Relaxed point defects in Be3ZnTe4 (Pmn21)

Each is one defect in a periodic cell, named by the atoms that it adds and removes. Nearby atoms may have rearranged, and its site needn't be the most stable one. Unless it was free, the lattice is the bulk crystal's, which may come from another functional.

Sb in place of one Te atom (Be18SbTe23Zn6, charge +2, atomic moments summing to 1.9 μB), relaxed in r2SCAN:
48
Lattice="0 7.0356 -6.7115 8.1373 0 -6.7115 -8.1373 -7.0356 -6.7115" pbc="T T T"
Zn 0.004 -1.141 -16.828
Be 2.054 2.358 -16.787
Te -2.115 -2.395 -15.888
Te 0.003 1.321 -15.893
Be 2.092 -2.438 -13.464
Zn -4.061 1.146 -13.458
Zn 4.068 1.176 -13.467
Be -0.003 -5.843 -13.45
Be -2.091 -2.457 -13.441
Be -0.002 1.27 -13.44
Be 6.106 4.668 -13.445
Sb 0.011 -1.114 -12.761
Te -1.945 2.414 -12.553
Te -1.94 -4.68 -12.525
Te -4.061 -1.324 -12.532
Te 1.947 2.406 -12.549
Te 4.071 5.71 -12.54
Be -6.11 -4.688 -10.081
Be -2.047 -4.686 -10.064
Be -4.06 -1.194 -10.078
Be 4.08 -1.205 -10.09
Zn 0 -1.145 -10.1
Be 6.106 2.348 -10.075
Be -2.033 2.38 -10.085
Be 2.052 2.372 -10.082
Be 4.071 5.827 -10.084
Te -4.079 -5.893 -9.363
Te 4.065 1.143 -9.375
Te -4.058 1.154 -9.377
Te -6.004 -2.386 -9.195
Te -2.13 -2.394 -9.201
Te 2.132 -2.389 -9.208
Te -0.001 1.334 -9.213
Te -2.128 4.651 -9.192
Te 2.135 4.652 -9.187
Zn 4.049 1.134 -6.754
Be -2.029 -2.347 -6.732
Be 2.022 -2.348 -6.729
Be -0.003 1.206 -6.728
Be 2.029 4.657 -6.736
Te -0.003 -1.135 -6.011
Te 0.007 5.89 -6.017
Te -6.216 -4.671 -5.824
Te -4.085 -1.295 -5.844
Te -1.939 2.399 -5.839
Te 1.934 2.386 -5.838
Zn 0.009 -1.15 -3.385
Te -0.001 1.316 -2.48

Sb in place of one Te atom (Be18SbTe23Zn6, charge +1, atomic moments summing to 1.2 μB), relaxed in r2SCAN:
48
Lattice="0 7.0356 -6.7115 8.1373 0 -6.7115 -8.1373 -7.0356 -6.7115" pbc="T T T"
Zn 0.004 -1.157 -16.791
Be 2.039 2.313 -16.794
Te -2.131 -2.385 -15.885
Te -0.007 1.337 -15.887
Be -0.01 -5.826 -13.426
Be -2.032 -2.359 -13.426
Be 2.011 -2.358 -13.436
Zn -4.072 1.149 -13.435
Zn 4.063 1.143 -13.433
Be -0.005 1.21 -13.431
Be 6.122 4.671 -13.418
Te -0.014 -1.129 -12.73
Te -1.937 -4.631 -12.536
Te -4.073 -1.317 -12.536
Te -1.945 2.391 -12.539
Te 1.934 2.369 -12.518
Te 4.092 5.726 -12.523
Be -6.095 -4.672 -10.072
Be -2.052 -4.666 -10.067
Be -4.06 -1.221 -10.079
Zn 0.07 -1.178 -10.115
Be 4.101 -1.165 -10.09
Be -2.043 2.358 -10.071
Be 2.034 2.361 -10.053
Be 6.106 2.367 -10.072
Be 4.07 5.825 -10.061
Te -4.073 -5.888 -9.35
Te -4.074 1.14 -9.346
Te 4.058 1.157 -9.333
Te -5.998 -2.38 -9.183
Te -2.116 -2.382 -9.182
Te -0.005 1.32 -9.188
Te -2.152 4.647 -9.18
Te 2.135 4.651 -9.175
Sb 2.122 -2.399 -9.148
Be -2.018 -2.376 -6.719
Be 2.09 -2.404 -6.679
Be 0.001 1.202 -6.727
Zn 4.069 1.159 -6.705
Be 2.024 4.672 -6.704
Te 0.021 -1.152 -6.027
Te 0.004 5.902 -5.989
Te -6.206 -4.639 -5.828
Te -4.077 -1.329 -5.823
Te -1.938 2.388 -5.826
Te 1.927 2.392 -5.825
Zn 0.01 -1.151 -3.377
Te 0.001 1.324 -2.473

Sb in place of one Te atom (Be36SbTe47Zn12, charge -1), relaxed in r2SCAN:
96
Lattice="8.1373 7.0356 -6.7115 -8.1373 7.0356 -6.7115 0 14.0711 6.7115" pbc="T T T"
Zn -0.002 19.935 -10.068
Zn -0.001 13.055 -10.03
Te -2.114 11.68 -9.172
Te 2.112 11.681 -9.171
Te -0.002 22.419 -9.166
Sb -0.002 15.436 -9.15
Zn -4.085 8.21 -6.726
Zn 4.083 8.21 -6.726
Be -0.002 8.271 -6.702
Be -6.105 11.712 -6.706
Be -2.025 11.722 -6.715
Be 2.023 11.722 -6.714
Be 6.103 11.713 -6.707
Zn -4.053 15.239 -6.738
Zn 4.052 15.24 -6.737
Be -0.002 15.309 -6.749
Be -2.037 18.748 -6.712
Be 2.034 18.748 -6.712
Be -0.001 22.332 -6.702
Te -0.001 12.949 -5.999
Te -0.001 19.974 -6
Te -0.001 27.008 -5.984
Te -6.199 9.445 -5.815
Te -1.949 9.441 -5.813
Te 1.946 9.44 -5.813
Te 6.198 9.445 -5.815
Te -4.068 12.772 -5.815
Te 4.065 12.773 -5.816
Te -1.943 16.481 -5.798
Te 1.94 16.481 -5.797
Te -1.943 23.516 -5.811
Te 1.941 23.515 -5.811
Zn -0.001 5.89 -3.368
Zn -0.001 12.918 -3.382
Be -6.103 16.435 -3.352
Be 6.099 16.437 -3.352
Be -2.048 16.452 -3.35
Zn -0.001 19.967 -3.372
Be -4.083 5.825 -3.336
Be 4.081 5.824 -3.336
Be -6.142 9.383 -3.331
Be -2.047 9.392 -3.345
Be 2.041 9.391 -3.345
Be 6.137 9.383 -3.332
Be -4.071 12.867 -3.348
Be 4.067 12.867 -3.348
Be 2.042 16.45 -3.349
Be -4.076 19.895 -3.346
Be 4.073 19.896 -3.346
Be -2.047 23.486 -3.342
Be 2.043 23.487 -3.343
Te -4.068 8.183 -2.646
Te 4.063 8.183 -2.646
Te -4.069 15.223 -2.639
Te 4.065 15.224 -2.64
Te -4.073 22.248 -2.644
Te 4.07 22.25 -2.645
Te 2.126 4.65 -2.459
Te -2.127 4.652 -2.461
Te -0.002 8.357 -2.452
Te -5.996 11.689 -2.46
Te -2.127 11.68 -2.456
Te 2.124 11.679 -2.455
Te 5.992 11.688 -2.46
Te -0.003 15.393 -2.457
Te -6.017 18.713 -2.458
Te -2.127 18.728 -2.45
Te 2.125 18.728 -2.45
Te 6.014 18.714 -2.459
Te -0.002 22.433 -2.454
Be -0.001 1.219 0.012
Be -0.001 8.257 0.012
Be -2.03 11.715 0.004
Be 2.028 11.715 0.006
Zn -4.076 15.236 -0.013
Zn 4.073 15.237 -0.013
Be -0.001 15.303 0.003
Be -6.123 18.764 0.009
Be -2.038 18.764 0.013
Be 2.036 18.764 0.012
Be 6.122 18.764 0.008
Te -0.001 5.902 0.718
Te -0.001 12.945 0.712
Te -0.001 19.982 0.713
Te -1.946 9.437 0.897
Te 1.945 9.436 0.896
Te -4.065 12.769 0.903
Te 4.063 12.771 0.904
Te -1.946 16.48 0.898
Te 1.944 16.48 0.9
Te -4.077 19.81 0.904
Te 4.075 19.809 0.904
Zn -0.001 12.926 3.339
Be -2.04 16.443 3.363
Be 2.036 16.441 3.364
Te -0.003 15.39 4.249

Sb in place of one Te atom (Be36SbTe47Zn12, atomic moments summing to 0.6 μB), relaxed in r2SCAN:
96
Lattice="8.1373 7.0356 -6.7115 -8.1373 7.0356 -6.7115 0 14.0711 6.7115" pbc="T T T"
Zn 0.065 12.985 -10.108
Zn -0.005 19.935 -10.088
Te -2.091 11.723 -9.173
Te 2.141 11.683 -9.165
Te 0.007 22.408 -9.176
Sb -0.014 15.437 -9.126
Zn -4.054 8.2 -6.74
Zn 4.084 8.204 -6.74
Be 0.01 8.262 -6.715
Be -6.099 11.71 -6.711
Be -2.022 11.725 -6.71
Be 2.029 11.718 -6.705
Be 6.111 11.705 -6.708
Zn -4.056 15.239 -6.737
Zn 4.058 15.235 -6.732
Be -0.005 15.317 -6.717
Be -2.03 18.741 -6.705
Be 2.024 18.733 -6.706
Be 0.009 22.332 -6.712
Te 0.004 12.944 -5.998
Te 0.003 19.975 -6.001
Te 0.012 27.009 -6.01
Te -6.177 9.426 -5.828
Te -1.93 9.441 -5.819
Te 1.953 9.435 -5.816
Te 6.2 9.432 -5.824
Te -4.064 12.767 -5.815
Te 4.072 12.766 -5.822
Te -1.948 16.472 -5.785
Te 1.949 16.469 -5.789
Te -1.93 23.512 -5.815
Te 1.953 23.511 -5.814
Be -4.042 5.802 -3.36
Be 4.081 5.828 -3.351
Zn 0.009 5.884 -3.376
Be -6.065 9.298 -3.382
Be -2.02 9.391 -3.355
Be 2.043 9.4 -3.352
Be 6.121 9.367 -3.353
Be -4.076 12.821 -3.355
Be 4.069 12.849 -3.354
Zn 0.001 12.917 -3.381
Be -6.094 16.429 -3.351
Be 6.103 16.425 -3.354
Be -4.052 19.889 -3.361
Zn 0.001 19.946 -3.378
Be 4.072 19.882 -3.357
Be -2.012 23.491 -3.358
Be 2.051 23.469 -3.357
Be -2.047 16.425 -3.343
Be 2.045 16.43 -3.342
Te 4.078 22.245 -2.654
Te -4.033 8.154 -2.647
Te 4.056 8.184 -2.649
Te -4.081 15.188 -2.636
Te 4.076 15.208 -2.639
Te -4.044 22.257 -2.649
Te -2.11 4.631 -2.459
Te 2.135 4.641 -2.461
Te 0.01 8.347 -2.465
Te -6.04 11.613 -2.46
Te -2.128 11.667 -2.457
Te 2.122 11.679 -2.454
Te 6.003 11.674 -2.455
Te -0.001 15.378 -2.457
Te -5.999 18.719 -2.464
Te 2.13 18.714 -2.453
Te 6.016 18.708 -2.462
Te 0.012 22.42 -2.469
Te -2.125 18.707 -2.449
Be 0.002 1.227 -0.012
Be 0.007 8.255 0
Be -2.029 11.706 0.005
Be 2.029 11.711 0.007
Zn -4.063 15.227 -0.01
Zn 4.081 15.235 -0.017
Be 0.008 15.293 0.002
Be -6.1 18.755 -0.004
Be -2.019 18.75 0.009
Be 2.04 18.753 0.007
Be 6.113 18.756 0.001
Te 0.007 5.897 0.709
Te -0.001 12.936 0.709
Te 0.012 19.978 0.71
Te -1.939 9.428 0.897
Te 1.948 9.434 0.902
Te -4.072 12.757 0.891
Te 4.072 12.767 0.891
Te -1.937 16.468 0.894
Te 1.954 16.473 0.897
Te -4.059 19.801 0.886
Te 4.077 19.805 0.897
Zn 0.005 12.918 3.333
Be -2.027 16.429 3.354
Be 2.054 16.434 3.356
Te 0.014 15.384 4.238
